Relaxed crystal structures

UMo13P9 (P-6m2), relaxed in r2SCAN:
{"group": "P-6m2", "cell": {"a": 10.853, "c": 3.301}, "sites": [["U", "1a", 0, 0, 0], ["Mo", "1c", "1/3", "2/3", 0], ["Mo", "3k", 0.5742, 0.4258, 0.5], ["Mo", "3k", 0.8585, 0.1415, 0.5], ["Mo", "6l", 0.0537, 0.3839, 0], ["P", "3j", 0.7673, 0.2327, 0], ["P", "3k", 0.1279, 0.8721, 0.5], ["P", "3k", 0.43, 0.57, 0.5]]}

MoRe3P2 (Pmn21), relaxed in r2SCAN:
{"group": "Pmn2_1", "cell": {"a": 2.957, "b": 5.569, "c": 10.054}, "sites": [["Re", "2a", 0, 0.5752, 0.0655], ["Re", "2a", 0, 0.0713, 0.443], ["Mo", "2a", 0, 0.607, 0.7884], ["Re", "2a", 0, 0.1052, 0.7205], ["P", "2a", 0, 0.1499, 0.1083], ["P", "2a", 0, 0.6519, 0.4023]]}

UMoIr6 (P4/mmm), relaxed in r2SCAN:
{"group": "P4/mmm", "cell": {"a": 3.953, "c": 7.923}, "sites": [["U", "1a", 0, 0, 0], ["Mo", "1b", 0, 0, 0.5], ["Ir", "1c", 0.5, 0.5, 0], ["Ir", "1d", 0.5, 0.5, 0.5], ["Ir", "4i", 0, 0.5, 0.2648]]}

UMo2Ir9 (R-3m), relaxed in r2SCAN:
{"group": "R-3m", "cell": {"a": 5.558, "c": 20.242}, "sites": [["U", "3a", 0, 0, 0], ["Mo", "6c", 0, 0, 0.2197], ["Ir", "9e", 0.5, 0, 0], ["Ir", "18h", 0.4969, 0.5031, 0.221]]}

UMo4Ir15 (R-3m), relaxed in r2SCAN:
{"group": "R-3m", "cell": {"a": 5.538, "c": 33.381}, "sites": [["U", "3a", 0, 0, 0], ["Mo", "6c", 0, 0, 0.1332], ["Mo", "6c", 0, 0, 0.2649], ["Ir", "9e", 0.5, 0, 0], ["Ir", "18h", 0.501, 0.499, 0.1342], ["Ir", "18h", 0.4961, 0.5039, 0.2649]]}

Mo4Ir15P (R-3m), relaxed in r2SCAN:
{"group": "R-3m", "cell": {"a": 5.481, "c": 32.992}, "sites": [["P", "3a", 0, 0, 0], ["Mo", "6c", 0, 0, 0.133], ["Mo", "6c", 0, 0, 0.2653], ["Ir", "9e", 0.5, 0, 0], ["Ir", "18h", 0.4994, 0.5006, 0.1335], ["Ir", "18h", 0.4989, 0.5011, 0.2666]]}

UMo2Ir17 (R-3m), relaxed in r2SCAN:
{"group": "R-3m", "cell": {"a": 5.508, "c": 33.625}, "sites": [["U", "3a", 0, 0, 0], ["Ir", "6c", 0, 0, 0.1321], ["Mo", "6c", 0, 0, 0.4016], ["Ir", "9e", 0.5, 0, 0], ["Ir", "18h", 0.4981, 0.5019, 0.1338], ["Ir", "18h", 0.496, 0.504, 0.401]]}
